Relaxed structures from a DFT study of these cases:
- MoCl5 adsorbed on a full inhibitor layer of pivalic acid (bound by tBuCOOH + NH2* → C5H9O2* + NH3; 3.4 per nm²) on amorphous Si3N4 with 4.3 NH2 and 4.3 NH per nm²
- the reaction [C5H9O2]* + MoCl5 → Cl* + [C5H9O2]MoCl4 at a full inhibitor layer of pivalic acid (bound by tBuCOOH + NH2* → C5H9O2* + NH3; 3.4 per nm²) on amorphous Si3N4 with 4.3 NH2 and 4.3 NH per nm²
- the reaction N-H* + MoCl5 → N-MoCl4* + HCl at a full inhibitor layer of pivalic acid (bound by tBuCOOH + NH2* → C5H9O2* + NH3; 3.4 per nm²) on amorphous Si3N4 with 4.3 NH2 and 4.3 NH per nm²
- MoCl5 adsorbed on a full inhibitor layer of pivalic acid (bound by tBuCOOH + NH2* → C5H9O2* + NH3; 3.4 per nm²), less one molecule per cell, on amorphous Si3N4 with 4.3 NH2 and 4.3 NH per nm²
- the reaction N-H* + MoCl5 → N-MoCl4* + HCl at a full inhibitor layer of pivalic acid (bound by tBuCOOH + NH2* → C5H9O2* + NH3; 3.4 per nm²), less one molecule per cell, on amorphous Si3N4 with 4.3 NH2 and 4.3 NH per nm²
- the reaction [C5H9O2]* + MoCl5 → Cl* + [C5H9O2]MoCl4 at a full inhibitor layer of pivalic acid (bound by tBuCOOH + NH2* → C5H9O2* + NH3; 3.4 per nm²), less one molecule per cell, on amorphous Si3N4 with 4.3 NH2 and 4.3 NH per nm²

They can include metastable forms and reference structures, such as a clean host or a free molecule. Learned potentials proposed many of the starting structures, and made any amorphous part.

A slab (C20Cl5H56MoN42O8Si31, net moment 1.4 μB), relaxed in r2SCAN+rVV10 with the first 39 atoms held:
163
Lattice="10.7284 0 0 0.5929 10.8538 0 0 0 30" pbc="T T F"
H 2.188 4.547 6
H 5.754 2.33 6.18
H 10.494 4.261 6.169
H 3.997 7.335 6.398
H 6.981 8.052 6.418
H 3.483 2.948 6.589
H 6.258 10.457 6.727
H 5.228 4.859 6.786
Si 1.007 4.577 6.898
H 1.956 8.568 7.009
H 10.335 1.802 7.178
N 3.734 6.919 7.282
Si 5.192 1.868 7.478
N 3.711 2.662 7.536
N 8.811 6.255 7.483
H 2.967 10.382 7.474
N 5.474 0.144 7.553
H 8.732 0.884 7.606
H 11.187 8.916 7.608
N 0.959 6.191 7.706
Si 7.428 7.49 7.714
N 8.138 0.096 7.828
Si 4.791 5.75 7.882
Si 2.231 7.385 7.867
N 10.335 8.554 8.019
N 1.193 3.546 8.275
Si 10.277 6.88 8.401
N 3.258 10.443 8.433
Si 10.619 2.415 8.501
N 6.178 6.616 8.522
Si 6.697 0.455 8.707
N 6.376 2.136 8.839
Si 2.889 3.427 8.774
Si 9.291 9.658 8.783
Si 8.696 4.95 8.914
N 7.897 8.588 8.904
N 9.094 3.269 8.985
N 3.942 4.813 9.137
N 2.371 7.853 9.543
N 0.561 1.147 9.548
Si 2.279 0.806 9.61
Si 3.479 9.256 9.633
Si 7.489 3.031 9.839
N 9.783 5.977 9.789
N 7.269 4.743 9.886
N 3.084 2.281 10.014
N 4.989 8.641 10.005
Si 6.649 8.923 10.044
Si 6.421 6.2 10.224
N 7.115 10.535 10.337
N 9.659 10.559 10.279
Si 3.927 5.081 10.835
N 3.452 10.566 10.794
Si 10.539 0.28 10.876
Si 1.979 7.062 11.11
N 7.005 7.595 11.12
N 5.001 6.285 11.226
N 2.308 5.332 11.312
N 7.753 2.471 11.466
Si 10.024 5.76 11.452
Si 8.459 10.33 11.478
Si 3.66 2.459 11.646
Si 4.725 7.941 11.628
N 0.981 9.689 11.568
N 4.654 3.801 11.665
N 0.396 7.047 11.743
N 10.508 4.107 11.76
N 3.054 8.014 12.108
N 4.756 1.263 12.192
N 10.494 1.373 12.241
N 8.992 8.839 12.242
Si 9.421 2.776 12.275
Si 1.411 4.235 12.342
Si 4.392 10.709 12.255
Si 10.66 8.577 12.39
Si 6.467 1.69 12.514
N 8.726 6.045 12.539
Si 7.944 7.535 12.533
N 2.213 2.712 12.606
H 4.961 4.107 12.584
N 5.29 9.287 12.59
Si 2.154 9.366 12.805
N 7.438 0.351 12.867
Si 1.269 1.375 13.207
H 8.545 5.303 13.215
N 2.942 10.836 13.278
H 5.515 9.153 13.565
H 7.999 10.683 13.733
N 0.882 8.811 13.827
O 6.289 2.635 13.901
N 9.037 3.295 13.862
O 1.116 4.827 13.896
O 7.088 7.658 13.98
H 8.434 2.723 14.432
H 9.861 3.542 14.398
O 2.943 6.019 14.41
H 1.003 8.114 14.544
C 1.86 5.588 14.722
O 0.664 1.557 14.751
C 5.895 2.006 15.047
H 5.056 4.619 14.966
O 5.726 0.809 15.084
H 4.69 7.92 15.148
C 7.492 8.381 15.075
O 8.539 8.978 15.089
H 9.898 5.668 15.261
H 3.768 3.516 15.466
H 4.982 9.654 15.533
H 10.389 7.324 15.636
H 7.428 4.228 15.685
C 4.69 4.001 15.785
C 1.409 1.364 15.871
O 2.602 1.53 15.873
C 5.092 8.624 15.881
H 6.273 6.169 16.004
C 10.472 6.284 15.954
H 0.862 9.807 16.044
H 9.385 0.853 16.101
C 1.194 5.794 16.082
C 5.724 2.956 16.211
H 0.531 3.732 16.241
C 6.543 8.303 16.26
H 2.137 7.725 16.394
C 7.068 3.623 16.516
H 4.468 4.659 16.627
H 7.817 2.87 16.762
C 1.164 4.432 16.786
C 6.618 6.861 16.767
H 4.483 8.525 16.783
H 2.158 3.998 16.885
H 10.002 6.218 16.938
C 2.024 6.77 16.906
C 9.868 1.246 16.997
H 9.761 2.331 17.016
H 2.369 9.87 16.991
C 1.32 10.172 16.964
H 6.995 10.292 16.983
C 0.611 0.848 17.06
H 3.025 6.377 17.087
H 7.638 6.595 17.055
H 4.366 1.617 17.251
C 7.029 9.264 17.341
C 5.268 2.189 17.45
H 6.952 4.264 17.391
H 5.983 6.755 17.65
H 8.05 9.031 17.64
H 6.05 1.508 17.791
H 0.749 4.566 17.787
H 0.807 9.719 17.815
H 9.347 0.845 17.871
H 1.54 6.946 17.868
H 6.383 9.174 18.217
H 5.071 2.902 18.254
H 2.308 1.053 18.401
C 1.251 1.319 18.366
H 1.163 2.397 18.499
H 0.746 0.835 19.205
Cl 9.1 4.018 19.455
Cl 9.952 7.802 19.531
Cl 7.238 6.406 20.47
Cl 1.029 5.381 20.565
Mo 9.493 5.894 20.634
Cl 9.44 5.846 22.851

A slab (C20Cl5H56MoN42O8Si31, net moment 1 μB), relaxed in r2SCAN+rVV10 with the first 39 atoms held:
163
Lattice="10.7284 0 0 0.5929 10.8538 0 0 0 30" pbc="T T F"
H 2.188 4.547 6
H 5.754 2.33 6.18
H 10.494 4.261 6.169
H 3.997 7.335 6.398
H 6.981 8.052 6.418
H 3.483 2.948 6.589
H 6.258 10.457 6.727
H 5.228 4.859 6.786
Si 1.007 4.577 6.898
H 1.956 8.568 7.009
H 10.335 1.802 7.178
N 3.734 6.919 7.282
Si 5.192 1.868 7.478
N 3.711 2.662 7.536
N 8.811 6.255 7.483
H 2.967 10.382 7.474
N 5.474 0.144 7.553
H 8.732 0.884 7.606
H 11.187 8.916 7.608
N 0.959 6.191 7.706
Si 7.428 7.49 7.714
N 8.138 0.096 7.828
Si 4.791 5.75 7.882
Si 2.231 7.385 7.867
N 10.335 8.554 8.019
N 1.193 3.546 8.275
Si 10.277 6.88 8.401
N 3.258 10.443 8.433
Si 10.619 2.415 8.501
N 6.178 6.616 8.522
Si 6.697 0.455 8.707
N 6.376 2.136 8.839
Si 2.889 3.427 8.774
Si 9.291 9.658 8.783
Si 8.696 4.95 8.914
N 7.897 8.588 8.904
N 9.094 3.269 8.985
N 3.942 4.813 9.137
N 2.371 7.853 9.543
N 0.562 1.149 9.548
Si 2.28 0.806 9.611
Si 3.48 9.256 9.633
Si 7.489 3.031 9.84
N 9.783 5.976 9.788
N 7.269 4.743 9.886
N 3.085 2.282 10.016
N 4.989 8.64 10.003
Si 6.648 8.923 10.043
Si 6.421 6.199 10.222
N 7.115 10.535 10.337
N 9.659 10.561 10.279
Si 3.927 5.08 10.835
N 3.454 10.566 10.794
Si 10.539 0.281 10.876
Si 1.981 7.061 11.11
N 7.005 7.595 11.119
N 5.001 6.284 11.224
N 2.309 5.331 11.314
N 7.752 2.472 11.469
Si 10.026 5.759 11.45
Si 8.459 10.333 11.478
Si 3.66 2.459 11.649
Si 4.727 7.941 11.626
N 0.982 9.689 11.565
N 4.654 3.802 11.668
N 0.397 7.046 11.741
N 10.508 4.105 11.755
N 3.056 8.012 12.108
N 4.756 1.264 12.196
N 10.494 1.371 12.243
N 8.994 8.84 12.238
Si 9.421 2.776 12.275
Si 1.408 4.232 12.34
Si 4.394 10.709 12.255
Si 10.661 8.577 12.387
Si 6.466 1.693 12.521
N 8.728 6.045 12.536
Si 7.947 7.535 12.528
N 2.212 2.711 12.609
H 4.958 4.109 12.588
N 5.291 9.287 12.588
Si 2.156 9.365 12.802
N 7.438 0.353 12.868
Si 1.27 1.372 13.21
H 8.544 5.304 13.211
N 2.944 10.834 13.277
H 5.519 9.152 13.563
H 7.998 10.682 13.733
N 0.885 8.807 13.824
O 6.289 2.638 13.912
N 9.04 3.297 13.861
O 1.1 4.822 13.894
O 7.09 7.657 13.973
H 8.442 2.726 14.437
H 9.863 3.556 14.392
O 2.929 5.997 14.436
H 1.013 8.103 14.533
C 1.839 5.571 14.733
O 0.671 1.542 14.76
H 5.045 4.613 15.036
O 5.738 0.804 15.087
C 5.908 2.001 15.059
H 4.704 7.947 15.136
C 7.504 8.371 15.069
O 8.556 8.959 15.084
H 9.856 5.68 15.275
H 5.014 9.674 15.539
H 3.776 3.499 15.56
H 10.393 7.331 15.599
H 7.443 4.226 15.713
C 1.429 1.349 15.871
O 2.618 1.536 15.864
C 4.706 3.982 15.858
C 10.451 6.3 15.947
C 5.111 8.639 15.877
H 6.252 6.168 15.978
H 0.895 9.773 16.035
H 9.418 0.832 16.129
C 1.158 5.774 16.086
C 5.754 2.934 16.24
H 0.461 3.72 16.201
C 6.557 8.295 16.254
H 2.126 7.687 16.433
C 7.101 3.601 16.537
H 4.508 4.626 16.718
C 6.608 6.848 16.747
H 7.858 2.845 16.751
C 1.084 4.406 16.774
H 4.499 8.535 16.776
H 2.069 3.959 16.901
H 9.984 6.276 16.936
C 1.998 6.724 16.928
H 2.432 9.841 16.931
C 1.379 10.131 16.944
C 9.907 1.186 17.039
H 7.622 6.562 17.032
H 7.063 10.266 16.989
C 0.656 0.803 17.064
H 9.785 2.267 17.114
H 2.994 6.315 17.103
H 4.408 1.583 17.279
C 7.064 9.237 17.343
H 6.995 4.223 17.428
C 5.319 2.144 17.472
H 5.97 6.746 17.628
H 8.078 8.974 17.646
H 6.102 1.449 17.781
H 0.636 4.536 17.762
H 0.903 9.66 17.808
H 9.401 0.733 17.895
H 1.512 6.894 17.89
H 6.41 9.161 18.214
H 5.143 2.842 18.293
H 2.376 1.01 18.374
C 1.315 1.259 18.365
H 1.215 2.335 18.513
H 0.835 0.756 19.206
Cl 3.93 8.194 19.567
Cl 2.986 4.396 19.781
Cl 5.83 5.72 20.269
Mo 3.638 6.311 20.766
Cl 1.403 6.885 20.984
Cl 3.996 6.318 22.952

A slab (C20Cl5H56MoN42O8Si31, net moment 1 μB), relaxed in r2SCAN+rVV10 with the first 39 atoms held:
163
Lattice="10.7284 0 0 0.5929 10.8538 0 0 0 30" pbc="T T F"
H 2.188 4.547 6
H 5.754 2.33 6.18
H 10.494 4.261 6.169
H 3.997 7.335 6.398
H 6.981 8.052 6.418
H 3.483 2.948 6.589
H 6.258 10.457 6.727
H 5.228 4.859 6.786
Si 1.007 4.577 6.898
H 1.956 8.568 7.009
H 10.335 1.802 7.178
N 3.734 6.919 7.282
Si 5.192 1.868 7.478
N 3.711 2.662 7.536
N 8.811 6.255 7.483
H 2.967 10.382 7.474
N 5.474 0.144 7.553
H 8.732 0.884 7.606
H 11.187 8.916 7.608
N 0.959 6.191 7.706
Si 7.428 7.49 7.714
N 8.138 0.096 7.828
Si 4.791 5.75 7.882
Si 2.231 7.385 7.867
N 10.335 8.554 8.019
N 1.193 3.546 8.275
Si 10.277 6.88 8.401
N 3.258 10.443 8.433
Si 10.619 2.415 8.501
N 6.178 6.616 8.522
Si 6.697 0.455 8.707
N 6.376 2.136 8.839
Si 2.889 3.427 8.774
Si 9.291 9.658 8.783
Si 8.696 4.95 8.914
N 7.897 8.588 8.904
N 9.094 3.269 8.985
N 3.942 4.813 9.137
N 2.371 7.853 9.543
N 0.561 1.147 9.547
Si 2.279 0.806 9.61
Si 3.479 9.256 9.633
Si 7.489 3.031 9.84
N 9.784 5.976 9.788
N 7.269 4.744 9.886
N 3.084 2.281 10.014
N 4.989 8.64 10.004
Si 6.648 8.923 10.044
Si 6.421 6.2 10.224
N 7.115 10.535 10.337
N 9.66 10.558 10.279
Si 3.927 5.081 10.835
N 3.453 10.566 10.794
Si 10.539 0.28 10.877
Si 1.98 7.062 11.111
N 7.006 7.595 11.12
N 5.001 6.285 11.225
N 2.309 5.332 11.313
N 7.754 2.471 11.466
Si 10.025 5.759 11.452
Si 8.459 10.331 11.478
Si 3.66 2.458 11.647
Si 4.725 7.941 11.628
N 0.981 9.689 11.567
N 4.653 3.801 11.666
N 0.396 7.047 11.742
N 10.51 4.107 11.76
N 3.054 8.013 12.109
N 4.756 1.263 12.192
N 10.494 1.372 12.241
N 8.992 8.839 12.242
Si 9.422 2.776 12.275
Si 1.411 4.234 12.343
Si 4.392 10.709 12.255
Si 10.659 8.577 12.389
Si 6.466 1.691 12.515
N 8.726 6.044 12.538
Si 7.945 7.535 12.533
N 2.213 2.711 12.607
H 4.96 4.107 12.585
N 5.291 9.287 12.588
Si 2.153 9.366 12.806
N 7.438 0.352 12.867
Si 1.269 1.374 13.209
H 8.551 5.304 13.218
N 2.943 10.835 13.278
H 5.512 9.152 13.565
H 8.005 10.685 13.734
N 0.88 8.813 13.826
O 6.289 2.64 13.9
N 9.037 3.296 13.86
O 1.119 4.824 13.898
O 7.087 7.658 13.979
H 8.419 2.738 14.427
H 9.86 3.531 14.403
O 2.94 6.021 14.422
H 0.996 8.122 14.55
C 1.856 5.586 14.728
O 0.662 1.554 14.753
C 5.897 2.01 15.048
H 5.054 4.623 14.978
O 5.727 0.814 15.082
H 4.681 7.94 15.146
C 7.49 8.386 15.07
O 8.54 8.977 15.087
H 9.89 5.627 15.256
H 3.769 3.52 15.492
H 4.984 9.675 15.52
H 10.359 7.296 15.599
H 7.427 4.242 15.683
C 4.696 4.003 15.801
C 1.406 1.365 15.875
O 2.598 1.533 15.878
C 10.453 6.264 15.94
C 5.088 8.647 15.874
H 6.25 6.185 16.008
H 0.781 9.833 16.042
H 9.378 0.946 16.115
C 1.179 5.794 16.082
C 5.734 2.957 16.215
H 0.558 3.721 16.25
C 6.537 8.319 16.253
H 2.098 7.741 16.384
C 7.081 3.624 16.511
H 4.485 4.662 16.646
H 7.836 2.872 16.74
C 1.162 4.442 16.803
C 6.6 6.879 16.767
H 4.479 8.557 16.777
H 2.162 4.03 16.929
H 9.981 6.209 16.924
C 1.993 6.789 16.902
C 9.872 1.293 17.025
H 2.309 9.848 16.955
C 1.269 10.178 16.954
H 7 10.306 16.972
C 0.605 0.856 17.065
H 9.787 2.378 17.092
H 2.997 6.409 17.094
H 7.616 6.602 17.057
H 4.389 1.605 17.254
C 7.029 9.28 17.333
H 6.976 4.25 17.398
C 5.285 2.186 17.453
H 5.957 6.786 17.645
H 8.05 9.044 17.633
H 6.074 1.516 17.798
H 0.71 4.577 17.788
H 0.761 9.734 17.814
H 9.344 0.869 17.883
H 1.496 6.968 17.858
H 6.381 9.197 18.209
H 5.08 2.897 18.256
H 2.316 0.983 18.397
C 1.272 1.296 18.368
H 1.233 2.378 18.496
H 0.747 0.839 19.209
Cl 9.193 4.094 19.526
Cl 9.579 7.259 19.53
Cl 6.259 5.178 20.093
Mo 8.301 5.863 20.756
Cl 7.299 7.717 21.699
Cl 9.104 5.113 22.677

A slab (C15Cl5H49MoN43O6Si31, net moment 1 μB), relaxed in r2SCAN+rVV10 with the first 39 atoms held:
150
Lattice="10.7284 0 0 0.5929 10.8538 0 0 0 27.5" pbc="T T F"
H 2.188 4.547 6
H 5.754 2.33 6.18
H 10.494 4.261 6.169
H 3.997 7.335 6.398
H 6.981 8.052 6.417
H 3.483 2.948 6.589
H 6.258 10.457 6.727
H 5.228 4.859 6.786
Si 1.007 4.577 6.898
H 1.956 8.568 7.009
H 10.335 1.802 7.178
N 3.734 6.919 7.282
Si 5.192 1.868 7.478
N 3.711 2.662 7.536
N 8.811 6.255 7.483
H 2.967 10.382 7.474
N 5.474 0.144 7.553
H 8.732 0.884 7.605
H 11.187 8.916 7.608
N 0.959 6.191 7.706
Si 7.428 7.49 7.714
N 8.138 0.096 7.828
Si 4.791 5.75 7.882
Si 2.231 7.385 7.867
N 10.335 8.554 8.019
N 1.193 3.546 8.275
Si 10.277 6.88 8.401
N 3.258 10.443 8.433
Si 10.619 2.415 8.501
N 6.178 6.616 8.522
Si 6.697 0.455 8.707
N 6.376 2.136 8.839
Si 2.889 3.427 8.774
Si 9.291 9.658 8.783
Si 8.696 4.95 8.914
N 7.897 8.588 8.904
N 9.094 3.269 8.985
N 3.942 4.813 9.137
N 2.371 7.853 9.543
Si 2.267 0.8 9.615
N 0.546 1.138 9.55
Si 3.484 9.26 9.638
Si 7.502 3.024 9.834
N 9.793 5.971 9.781
N 7.276 4.737 9.896
N 3.061 2.275 10.018
N 4.987 8.646 10.025
Si 6.646 8.92 10.038
Si 6.419 6.193 10.212
N 7.106 10.532 10.344
N 9.647 10.538 10.303
Si 3.927 5.083 10.835
N 3.435 10.568 10.811
Si 10.532 0.266 10.877
Si 1.979 7.061 11.108
N 7.022 7.587 11.096
N 5.008 6.282 11.23
N 2.309 5.333 11.331
N 7.815 2.432 11.437
Si 10.04 5.746 11.435
Si 8.434 10.345 11.505
Si 3.666 2.449 11.641
N 4.639 3.788 11.608
Si 4.725 7.935 11.631
N 0.973 9.683 11.582
N 10.523 4.093 11.736
N 0.393 7.045 11.738
N 3.054 8.002 12.117
N 4.758 1.266 12.235
Si 9.443 2.762 12.241
N 10.512 1.355 12.257
Si 1.414 4.226 12.349
N 8.978 8.849 12.306
Si 4.402 10.706 12.262
Si 10.653 8.568 12.398
H 5.126 3.998 12.48
N 8.751 6.035 12.519
Si 7.943 7.514 12.505
Si 6.482 1.763 12.553
N 2.219 2.705 12.632
N 5.285 9.269 12.624
Si 2.158 9.356 12.799
N 7.41 0.373 12.904
Si 1.289 1.358 13.202
H 8.497 5.293 13.164
N 2.945 10.825 13.306
H 5.43 9.12 13.615
H 7.918 10.66 13.742
N 6.263 2.943 13.752
N 0.9 8.774 13.833
N 9.079 3.256 13.857
O 1.046 4.774 13.914
O 7.036 7.478 13.911
H 7.053 3.485 14.072
H 9.881 3.709 14.281
H 8.756 2.525 14.478
H 5.543 2.835 14.453
O 2.823 5.975 14.549
H 1.088 8.005 14.459
O 0.675 1.53 14.784
C 1.738 5.513 14.801
H 9.794 5.94 15.099
C 7.362 8.007 15.121
H 4.708 7.257 15.158
O 8.144 8.92 15.235
H 9.124 0.579 15.283
H 6.349 5.435 15.284
Cl 4.995 0.366 15.54
H 10.472 7.473 15.656
C 10.372 6.416 15.893
H 0.585 9.542 15.935
C 0.993 1.162 15.997
Cl 4.098 3.455 16.137
H 10.696 3.768 16.135
C 0.984 5.703 16.122
C 5.11 7.694 16.072
H 4.938 8.772 16.076
C 6.758 5.836 16.212
C 9.217 0.929 16.312
H 7.801 5.532 16.302
C 6.597 7.361 16.26
O 2.164 1.194 16.398
H 8.983 1.995 16.374
H 2.165 7.451 16.645
C 0.675 4.336 16.741
H 9.796 6.357 16.819
H 8.471 0.399 16.907
C 10.601 0.639 16.885
H 1.579 3.748 16.884
H 4.556 7.267 16.908
C 0.683 9.967 16.932
H 6.202 5.392 17.041
C 1.854 6.503 17.085
Mo 4.014 1.46 17.342
H 2.751 5.942 17.349
H 1.663 9.726 17.345
C 7.095 7.932 17.584
H 6.956 9.014 17.618
H 10.64 9.538 17.575
H 10.95 4.498 17.722
H 8.155 7.724 17.735
H 1.293 6.711 17.998
C 10.716 1.192 18.307
Cl 6.069 1.752 18.272
H 10.649 2.279 18.333
H 6.533 7.485 18.406
Cl 4.211 10.328 18.439
H 0.92 0.891 18.78
H 9.888 0.786 18.891
Cl 3.018 2.635 19.067

A slab (C15Cl5H49MoN43O6Si31, net moment 1.7 μB), relaxed in r2SCAN+rVV10 with the first 39 atoms held:
150
Lattice="10.7284 0 0 0.5929 10.8538 0 0 0 27.5" pbc="T T F"
H 2.188 4.547 6
H 5.754 2.33 6.18
H 10.494 4.261 6.169
H 3.997 7.335 6.398
H 6.981 8.052 6.417
H 3.483 2.948 6.589
H 6.258 10.457 6.727
H 5.228 4.859 6.786
Si 1.007 4.577 6.898
H 1.956 8.568 7.009
H 10.335 1.802 7.178
N 3.734 6.919 7.282
Si 5.192 1.868 7.478
N 3.711 2.662 7.536
N 8.811 6.255 7.483
H 2.967 10.382 7.474
N 5.474 0.144 7.553
H 8.732 0.884 7.605
H 11.187 8.916 7.608
N 0.959 6.191 7.706
Si 7.428 7.49 7.714
N 8.138 0.096 7.828
Si 4.791 5.75 7.882
Si 2.231 7.385 7.867
N 10.335 8.554 8.019
N 1.193 3.546 8.275
Si 10.277 6.88 8.401
N 3.258 10.443 8.433
Si 10.619 2.415 8.501
N 6.178 6.616 8.522
Si 6.697 0.455 8.707
N 6.376 2.136 8.839
Si 2.889 3.427 8.774
Si 9.291 9.658 8.783
Si 8.696 4.95 8.914
N 7.897 8.588 8.904
N 9.094 3.269 8.985
N 3.942 4.813 9.137
N 2.371 7.853 9.543
Si 2.274 0.801 9.611
N 0.552 1.14 9.554
Si 3.477 9.253 9.628
Si 7.497 3.027 9.847
N 9.797 5.964 9.785
N 7.264 4.741 9.873
N 3.088 2.264 9.999
N 4.985 8.635 10.015
Si 6.649 8.92 10.041
Si 6.421 6.194 10.225
N 7.099 10.533 10.34
N 9.641 10.549 10.3
Si 3.919 5.09 10.833
N 3.461 10.556 10.795
Si 10.527 0.274 10.884
Si 1.96 7.071 11.114
N 7.029 7.589 11.091
N 5.002 6.29 11.228
N 2.296 5.346 11.301
Si 10.031 5.751 11.449
N 7.792 2.478 11.471
Si 8.426 10.356 11.502
Si 3.669 2.455 11.629
N 4.649 3.797 11.607
Si 4.705 7.934 11.644
N 0.974 9.681 11.568
N 11.102 7.062 11.747
N 10.516 4.117 11.815
N 3.038 8.002 12.134
N 4.754 1.269 12.233
N 10.498 1.36 12.259
Si 9.433 2.769 12.3
N 8.96 8.872 12.315
Si 4.404 10.707 12.26
Si 1.433 4.242 12.354
Si 10.636 8.589 12.412
H 5.044 4.042 12.514
N 8.694 6.009 12.48
Si 7.947 7.516 12.502
Si 6.461 1.789 12.58
N 2.215 2.71 12.566
N 5.288 9.27 12.607
Si 2.139 9.37 12.815
N 7.399 0.395 12.887
Si 1.287 1.385 13.191
H 8.61 5.363 13.259
N 2.95 10.831 13.271
H 5.575 9.121 13.567
N 0.858 8.846 13.839
H 7.99 10.731 13.754
N 6.186 2.86 13.865
N 9.069 3.186 13.935
O 1.217 4.845 13.924
O 7.031 7.551 13.914
H 6.929 3.404 14.274
H 9.86 3.619 14.401
O 3.347 5.344 14.396
H 8.739 2.439 14.539
H 5.381 2.74 14.464
H 0.913 8.201 14.609
O 0.822 1.567 14.779
C 2.21 5.18 14.775
C 7.7 7.436 15.093
O 8.904 7.547 15.141
H 5.829 5.428 15.171
H 4.905 7.64 15.36
O 2.855 1.941 15.654
C 1.767 1.428 15.754
H 7.419 5 15.868
H 11.112 10.292 15.894
H 10.345 5.086 15.952
C 6.497 5.565 16.023
H 2.888 9.687 15.984
H 0.624 7.214 16.081
C 1.755 5.352 16.228
H 2.405 7.439 16.163
C 5.505 7.864 16.245
Cl 6.937 0.244 16.316
H 0.481 3.575 16.29
C 6.806 7.058 16.251
H 5.699 8.937 16.298
C 0.436 4.64 16.519
C 1.558 6.849 16.514
C 10.651 0.032 16.799
H 9.937 0.854 16.775
C 1.35 0.554 16.928
H 3.114 3.793 16.912
H 6.014 5.157 16.913
C 2.942 10.24 16.925
H 3.78 5.425 16.992
C 2.877 4.832 17.131
H 4.914 7.6 17.125
H 3.961 10.601 17.057
Cl 8.297 2.913 17.493
H 10.924 4.744 17.579
H 8.474 6.636 17.571
H 1.478 6.99 17.594
C 7.57 7.245 17.558
H 7.855 8.289 17.702
H 2.703 9.557 17.743
H 11.013 10.258 17.664
C 1.517 1.356 18.225
H 2.564 4.911 18.175
Mo 6.868 1.258 18.335
H 2.525 1.764 18.304
H 0.795 2.174 18.282
H 6.936 6.945 18.394
Cl 5.302 2.813 18.696
H 1.345 0.695 19.077
Cl 6.023 10.454 19.098
Cl 8.389 0.709 19.874

A slab (C15H49N43O6Si31), relaxed in r2SCAN+rVV10 with the first 39 atoms held:
144
Lattice="10.7284 0 0 0.5929 10.8538 0 0 0 27.5" pbc="T T F"
H 2.188 4.547 6
H 5.754 2.33 6.18
H 10.494 4.261 6.169
H 3.997 7.335 6.398
H 6.981 8.052 6.417
H 3.483 2.948 6.589
H 6.258 10.457 6.727
H 5.228 4.859 6.786
Si 1.007 4.577 6.898
H 1.956 8.568 7.009
H 10.335 1.802 7.178
N 3.734 6.919 7.282
Si 5.192 1.868 7.478
N 3.711 2.662 7.536
N 8.811 6.255 7.483
H 2.967 10.382 7.474
N 5.474 0.144 7.553
H 8.732 0.884 7.605
H 11.187 8.916 7.608
N 0.959 6.191 7.706
Si 7.428 7.49 7.714
N 8.138 0.096 7.828
Si 4.791 5.75 7.882
Si 2.231 7.385 7.867
N 10.335 8.554 8.019
N 1.193 3.546 8.275
Si 10.277 6.88 8.401
N 3.258 10.443 8.433
Si 10.619 2.415 8.501
N 6.178 6.616 8.522
Si 6.697 0.455 8.707
N 6.376 2.136 8.839
Si 2.889 3.427 8.774
Si 9.291 9.658 8.783
Si 8.696 4.95 8.914
N 7.897 8.588 8.904
N 9.094 3.269 8.985
N 3.942 4.813 9.137
N 2.371 7.853 9.543
Si 2.268 0.8 9.612
N 0.548 1.14 9.55
Si 3.484 9.262 9.635
Si 7.498 3.026 9.844
N 9.794 5.966 9.785
N 7.275 4.739 9.894
N 3.074 2.27 10.008
N 4.984 8.644 10.028
Si 6.643 8.92 10.036
Si 6.418 6.194 10.212
N 7.102 10.532 10.342
N 9.645 10.543 10.302
Si 3.928 5.084 10.832
N 3.428 10.566 10.804
Si 10.531 0.27 10.88
Si 1.971 7.064 11.105
N 7.028 7.584 11.09
N 5.008 6.283 11.233
N 2.305 5.335 11.312
Si 10.033 5.747 11.444
N 7.796 2.459 11.465
Si 8.43 10.353 11.502
Si 3.67 2.449 11.632
N 4.651 3.789 11.607
Si 4.711 7.935 11.628
N 0.969 9.682 11.58
N 0.385 7.049 11.737
N 10.509 4.1 11.779
N 3.043 7.995 12.129
N 4.75 1.262 12.237
N 10.51 1.356 12.255
Si 9.434 2.755 12.272
Si 1.422 4.227 12.336
N 8.972 8.856 12.308
Si 4.391 10.704 12.252
Si 10.646 8.573 12.395
H 5.082 4.025 12.499
N 8.741 6.039 12.529
Si 7.941 7.521 12.5
Si 6.466 1.761 12.575
N 2.222 2.71 12.596
N 5.283 9.268 12.619
Si 2.147 9.361 12.806
N 7.409 0.379 12.901
Si 1.293 1.371 13.203
H 8.514 5.318 13.204
N 2.949 10.819 13.3
H 5.389 9.123 13.615
H 7.937 10.655 13.735
N 0.879 8.787 13.839
N 6.197 2.853 13.854
N 9.066 3.183 13.915
O 1.118 4.846 13.89
O 7.051 7.485 13.927
H 6.947 3.401 14.248
H 9.888 3.577 14.36
H 8.767 2.398 14.485
H 5.401 2.73 14.462
O 3.087 5.703 14.54
H 1.031 8.037 14.497
O 0.748 1.585 14.769
C 1.925 5.46 14.766
C 7.249 8.169 15.071
O 7.923 9.171 15.137
H 9.929 5.596 15.282
H 5.685 5.823 15.275
H 4.496 7.972 15.329
H 10.431 7.262 15.579
C 1.53 1.437 15.869
O 2.707 1.692 15.87
C 10.506 6.238 15.947
H 1.214 9.809 15.981
H 9.551 0.655 16.11
H 7.228 5.59 16.124
C 1.224 5.747 16.099
H 5.208 9.416 16.115
C 6.263 6.105 16.155
C 6.454 7.619 16.244
C 5.088 8.33 16.176
H 0.553 3.694 16.339
H 2.185 7.68 16.37
H 2.191 3.981 16.947
C 1.193 4.412 16.853
H 10.034 6.219 16.933
C 2.053 6.739 16.903
C 1.609 10.182 16.928
C 9.997 1.105 16.998
H 9.769 2.173 17.007
H 5.724 5.756 17.039
H 2.676 9.958 16.985
C 0.775 0.842 17.054
H 3.043 6.331 17.105
H 4.526 8.106 17.084
C 7.162 8.007 17.542
H 8.15 7.544 17.602
H 7.291 9.087 17.61
H 1.098 9.669 17.747
H 9.525 0.657 17.876
H 0.785 4.582 17.852
H 1.557 6.949 17.853
H 2.459 1.21 18.368
C 1.376 1.335 18.369
H 6.57 7.667 18.394
H 1.151 2.386 18.547
H 0.957 0.756 19.194
